Relaxed structures: P-3m1 Ag2F(01-11) on Cmcm YBO3(100)

6 cells of Ag2F(01-11) on 2 of YBO3(100), with [2-1-10] along [001]; the film is strained by +4.0% and −1.1% in the plane and −2.3% along its normal. The learned potential PET-MAD placed the film on the substrate, for up to three pairs of terminations. DFT then relaxed up to 6 Å on each side of the interface, with the rest of the substrate held and the rest of the film rigid, and the same atoms of each slab alone.

The interface (60 Ag, 48 B, 30 F, 144 O and 48 Y atoms), relaxed in r2SCAN+rVV10:
330
Lattice="0 8.8158 0 -13.0382 0 0 0 0 46.08" pbc="T T F"
O -10.997 0.922 6.765
O -4.478 0.922 6.765
O -10.997 3.487 6.767
O -4.478 3.487 6.767
O -8.557 5.329 6.763
O -2.038 5.329 6.763
O -8.558 7.894 6.763
O -2.039 7.894 6.763
Y -6.52 0 7.094
Y 0 0 7.094
Y -13.036 4.41 7.093
Y -6.516 4.41 7.093
B -11.247 2.205 7.33
B -4.728 2.205 7.33
B -8.31 6.612 7.328
B -1.791 6.612 7.328
O -12.817 2.204 7.505
O -6.298 2.204 7.505
O -6.737 6.612 7.505
O -0.218 6.612 7.505
Y -9.779 0 8.558
Y -3.26 0 8.558
Y -9.778 4.408 8.561
Y -3.259 4.408 8.561
O -10.577 2.203 8.707
O -4.058 2.203 8.707
O -8.979 6.611 8.706
O -2.459 6.611 8.706
O -7.74 0.928 8.797
O -1.221 0.928 8.797
B -7.05 2.205 8.801
B -0.531 2.205 8.801
O -7.735 3.486 8.799
O -1.216 3.486 8.799
O -11.816 5.336 8.799
O -5.297 5.336 8.799
B -12.507 6.613 8.803
B -5.987 6.613 8.803
O -11.821 7.893 8.8
O -5.302 7.893 8.8
O -12.681 2.203 9.977
O -6.162 2.203 9.977
O -6.876 6.61 9.977
O -0.357 6.61 9.977
B -11.155 2.203 10.103
B -4.636 2.203 10.103
B -8.402 6.611 10.103
B -1.883 6.611 10.103
Y -6.52 0 10.723
Y 0 0 10.723
O -10.814 0.961 10.727
O -4.295 0.961 10.727
O -10.813 3.446 10.725
O -4.294 3.446 10.725
Y -6.519 4.407 10.723
Y 0 4.407 10.723
O -8.744 5.369 10.726
O -2.225 5.369 10.726
O -8.743 7.854 10.725
O -2.224 7.854 10.725
O -7.551 0.953 12.424
O -1.032 0.953 12.424
O -7.551 3.455 12.424
O -1.032 3.455 12.424
O -12.006 5.361 12.424
O -5.487 5.361 12.424
O -12.006 7.862 12.424
O -5.487 7.862 12.424
Y -9.779 0 12.481
Y -3.26 0 12.481
Y -9.779 4.408 12.481
Y -3.26 4.408 12.481
B -7.911 2.204 13.043
B -1.392 2.204 13.043
B -11.646 6.612 13.043
B -5.127 6.612 13.043
O -9.411 2.204 13.178
O -2.892 2.204 13.178
O -10.146 6.612 13.178
O -3.627 6.612 13.178
Y -6.519 0 14.408
Y 0 0 14.408
O -10.986 0.935 14.408
O -4.467 0.935 14.408
B -10.278 2.204 14.408
O -7.285 2.204 14.408
B -3.759 2.204 14.408
O -0.766 2.204 14.408
O -10.986 3.472 14.408
O -4.467 3.472 14.408
Y -6.519 4.408 14.408
Y 0 4.408 14.408
O -8.572 5.343 14.408
O -2.052 5.343 14.408
O -12.272 6.612 14.408
B -9.279 6.612 14.408
O -5.753 6.612 14.408
B -2.76 6.612 14.408
O -8.572 7.88 14.408
O -2.052 7.88 14.408
O -9.411 2.204 15.639
O -2.892 2.204 15.639
O -10.146 6.612 15.639
O -3.627 6.612 15.639
B -7.911 2.204 15.774
B -1.392 2.204 15.774
B -11.646 6.612 15.774
B -5.127 6.612 15.774
Y -9.779 0 16.335
Y -3.26 0 16.335
Y -9.779 4.408 16.335
Y -3.26 4.408 16.335
O -7.551 0.953 16.393
O -1.032 0.953 16.393
O -7.551 3.455 16.393
O -1.032 3.455 16.393
O -12.006 5.361 16.393
O -5.487 5.361 16.393
O -12.006 7.862 16.393
O -5.487 7.862 16.393
Y -6.519 0 18.136
Y 0 0 18.136
O -10.81 0.953 18.079
O -4.291 0.953 18.079
O -10.81 3.455 18.079
O -4.291 3.455 18.079
Y -6.519 4.408 18.136
Y 0 4.408 18.136
O -8.747 5.361 18.079
O -2.228 5.361 18.079
O -8.747 7.862 18.079
O -2.228 7.862 18.079
B -11.17 2.204 18.697
B -4.651 2.204 18.697
B -8.387 6.612 18.697
B -1.868 6.612 18.697
O -12.671 2.204 18.832
O -6.152 2.204 18.832
O -6.887 6.612 18.832
O -0.368 6.612 18.832
Y -9.779 0 20.063
Y -3.26 0 20.063
O -7.726 0.935 20.063
O -1.207 0.935 20.063
O -10.545 2.204 20.063
B -7.018 2.204 20.063
O -4.026 2.204 20.063
B -0.499 2.204 20.063
O -7.726 3.472 20.063
O -1.207 3.472 20.063
Y -9.779 4.408 20.063
Y -3.26 4.408 20.063
O -11.831 5.343 20.063
O -5.312 5.343 20.063
B -12.539 6.612 20.063
O -9.013 6.612 20.063
B -6.02 6.612 20.063
O -2.494 6.612 20.063
O -11.831 7.88 20.063
O -5.312 7.88 20.063
O -12.671 2.204 21.293
O -6.152 2.204 21.293
O -6.887 6.612 21.293
O -0.368 6.612 21.293
B -11.17 2.204 21.428
B -4.651 2.204 21.428
B -8.387 6.612 21.428
B -1.868 6.612 21.428
Y -6.519 0 21.99
Y 0 0 21.99
O -10.81 0.953 22.047
O -4.291 0.953 22.047
O -10.81 3.455 22.047
O -4.291 3.455 22.047
Y -6.519 4.408 21.99
Y 0 4.408 21.99
O -8.747 5.361 22.047
O -2.228 5.361 22.047
O -8.747 7.862 22.047
O -2.228 7.862 22.047
O -7.545 0.957 23.744
O -1.027 0.957 23.75
O -7.547 3.451 23.748
O -1.025 3.452 23.744
O -12.011 5.363 23.742
O -5.491 5.365 23.736
O -12.01 7.859 23.735
O -5.492 7.861 23.743
Y -3.259 0.003 23.774
Y -9.778 4.406 23.773
Y -3.262 4.409 23.763
Y -9.78 8.815 23.762
B -11.658 6.614 24.348
B -5.139 6.611 24.35
B -7.901 2.202 24.357
B -1.382 2.206 24.358
O -9.417 2.198 24.469
O -2.898 2.21 24.471
O -10.141 6.614 24.465
O -3.622 6.611 24.465
O -10.998 0.93 25.692
O -4.472 0.938 25.686
B -10.288 2.206 25.675
O -7.301 2.201 25.746
B -3.768 2.202 25.678
O -0.782 2.208 25.748
O -10.992 3.47 25.684
O -4.478 3.478 25.694
O -8.569 5.34 25.685
O -2.043 5.345 25.691
O -12.261 6.616 25.732
B -9.274 6.604 25.672
O -5.742 6.608 25.734
B -2.755 6.62 25.673
O -8.562 7.879 25.691
O -2.05 7.884 25.686
Y -6.51 0.006 25.805
Y -0.016 0 25.816
Y -13.03 4.402 25.804
Y -6.534 4.409 25.817
O -9.465 2.193 26.91
O -2.945 2.215 26.913
O -10.102 6.616 26.904
O -3.582 6.608 26.906
B -7.961 2.21 27.105
B -1.44 2.198 27.11
B -11.605 6.601 27.086
B -5.085 6.623 27.088
Y -3.254 4.414 27.457
Y -9.775 8.81 27.456
Y -3.257 0.004 27.555
Y -9.781 4.403 27.554
O -7.65 0.948 27.727
O -1.118 0.933 27.714
O -7.639 3.476 27.711
O -1.131 3.46 27.731
O -11.931 5.331 27.683
O -5.403 5.365 27.714
O -11.922 7.86 27.712
O -5.411 7.893 27.686
F -3.742 1.285 29.333
F -10.27 3.119 29.327
F -9.413 5.667 29.353
F -2.899 7.554 29.354
F -3.291 4.453 29.63
F -9.801 8.764 29.629
Ag -12.031 4.798 29.924
Ag -5.499 8.43 29.933
Ag -7.717 1.257 30.036
Ag -11.916 1.679 30.021
Ag -5.38 2.724 30.037
Ag -5.529 5.633 29.966
Ag -12.064 7.597 29.959
Ag -1.272 0.369 30.112
Ag -1.207 3.164 30.054
Ag -7.771 4.051 30.079
Ag -1.378 6.09 30.227
Ag -7.891 7.15 30.199
F -9.022 1.617 32.114
F -2.522 2.759 32.105
Ag -10.944 0.147 32.239
Ag -10.931 3.111 32.244
F -9.012 4.567 32.166
Ag -10.97 6.033 32.216
Ag -4.465 7.167 32.232
F -2.509 8.625 32.165
Ag -4.423 1.269 32.264
Ag -4.437 4.236 32.258
F -2.517 5.716 32.27
F -9.017 7.48 32.272
Ag -0.331 1.635 32.392
Ag -6.873 2.817 32.381
Ag -0.322 4.536 32.37
Ag -6.871 5.745 32.374
Ag -0.33 7.518 32.388
Ag -6.862 8.727 32.361
Ag -9.764 1.419 34.544
Ag -3.244 2.889 34.544
Ag -9.764 4.358 34.544
Ag -3.244 5.827 34.544
Ag -9.764 7.297 34.544
Ag -3.244 8.766 34.544
F -7.758 0.019 34.608
F -1.239 1.488 34.608
F -7.758 2.957 34.608
F -1.239 4.426 34.608
F -7.758 5.896 34.608
F -1.239 7.365 34.608
Ag -12.258 0.092 34.663
Ag -5.739 1.561 34.663
Ag -12.258 3.031 34.663
Ag -5.739 4.5 34.663
Ag -12.258 5.969 34.663
Ag -5.739 7.439 34.663
Ag -8.579 0.009 36.834
Ag -2.06 1.478 36.834
Ag -8.579 2.948 36.834
Ag -2.06 4.417 36.834
Ag -8.579 5.886 36.834
Ag -2.06 7.356 36.834
F -0.012 0.058 36.871
F -6.532 1.527 36.871
F -0.012 2.996 36.871
F -6.532 4.465 36.871
F -0.012 5.935 36.871
F -6.532 7.404 36.871
Ag -4.559 0.057 36.98
Ag -11.079 1.526 36.98
Ag -4.559 2.996 36.98
Ag -11.079 4.465 36.98
Ag -4.559 5.934 36.98
Ag -11.079 7.403 36.98
Ag -0.931 0.029 39.138
Ag -7.45 1.499 39.138
Ag -0.931 2.968 39.138
Ag -7.45 4.437 39.138
Ag -0.931 5.907 39.138
Ag -7.45 7.376 39.138
Ag -9.954 0.069 39.242
Ag -3.434 1.538 39.242
Ag -9.954 3.007 39.242
Ag -3.434 4.477 39.242
Ag -9.954 5.946 39.242
Ag -3.434 7.415 39.242
F -5.436 0.056 39.333
F -11.955 1.525 39.333
F -5.436 2.994 39.333
F -11.955 4.463 39.333
F -5.436 5.933 39.333
F -11.955 7.402 39.333

The strained slab of P-3m1 Ag2F(01-11) alone (60 Ag and 30 F atoms), relaxed in r2SCAN+rVV10:
90
Lattice="0 8.8158 0 -13.0382 0 0 0 0 23.04" pbc="T T F"
F -3.536 1.453 6.838
F -10.051 2.928 6.838
F -3.524 4.393 6.837
F -10.039 5.868 6.836
F -3.526 7.332 6.836
F -10.052 8.806 6.839
Ag -12.077 1.455 6.857
Ag -5.555 2.924 6.857
Ag -12.072 4.395 6.858
Ag -5.552 5.861 6.859
Ag -12.073 7.33 6.858
Ag -5.556 8.798 6.857
Ag -8.04 1.467 6.977
Ag -1.52 2.935 6.978
Ag -8.037 4.404 6.978
Ag -1.518 5.875 6.979
Ag -8.038 7.345 6.978
Ag -1.522 8.815 6.978
Ag -4.394 1.453 9.142
Ag -10.912 2.923 9.142
Ag -4.392 4.392 9.141
Ag -10.912 5.862 9.14
Ag -4.392 7.33 9.141
Ag -10.912 8.801 9.142
Ag -6.878 0.015 9.273
F -2.395 0.002 9.254
F -8.914 1.472 9.253
Ag -0.359 1.485 9.273
F -2.395 2.939 9.254
Ag -6.877 2.954 9.273
F -8.914 4.41 9.254
Ag -0.358 4.424 9.273
Ag -6.877 5.893 9.273
F -2.395 5.878 9.255
F -8.914 7.35 9.253
Ag -0.358 7.362 9.274
F -7.735 0.012 11.525
Ag -9.741 1.413 11.462
F -1.216 1.481 11.525
Ag -3.222 2.882 11.462
F -7.735 2.95 11.525
Ag -9.741 4.351 11.462
F -1.216 4.42 11.525
Ag -3.222 5.82 11.462
F -7.735 5.889 11.525
Ag -9.741 7.29 11.462
F -1.216 7.358 11.525
Ag -3.222 8.759 11.462
Ag -12.235 0.085 11.581
Ag -5.716 1.555 11.581
Ag -12.235 3.024 11.581
Ag -5.716 4.493 11.581
Ag -12.235 5.962 11.581
Ag -5.716 7.432 11.581
Ag -8.557 0.002 13.752
F -13.028 0.051 13.789
F -6.509 1.52 13.789
Ag -2.038 1.471 13.752
Ag -8.557 2.941 13.752
F -13.028 2.989 13.789
Ag -2.038 4.41 13.752
F -6.509 4.459 13.789
F -13.028 5.928 13.789
Ag -8.557 5.879 13.752
Ag -2.038 7.349 13.752
F -6.509 7.397 13.789
Ag -4.537 0.05 13.898
Ag -11.056 1.519 13.898
Ag -4.537 2.989 13.898
Ag -11.056 4.458 13.898
Ag -4.537 5.927 13.898
Ag -11.056 7.396 13.898
Ag -0.908 0.022 16.056
Ag -7.427 1.492 16.056
Ag -0.908 2.961 16.056
Ag -7.427 4.43 16.056
Ag -0.908 5.9 16.056
Ag -7.427 7.369 16.056
Ag -9.931 0.062 16.16
Ag -3.412 1.531 16.16
Ag -9.931 3.001 16.16
Ag -3.412 4.47 16.16
Ag -9.931 5.939 16.16
Ag -3.412 7.408 16.16
F -5.413 0.049 16.251
F -11.932 1.518 16.251
F -5.413 2.987 16.251
F -11.932 4.457 16.251
F -5.413 5.926 16.251
F -11.932 7.395 16.251
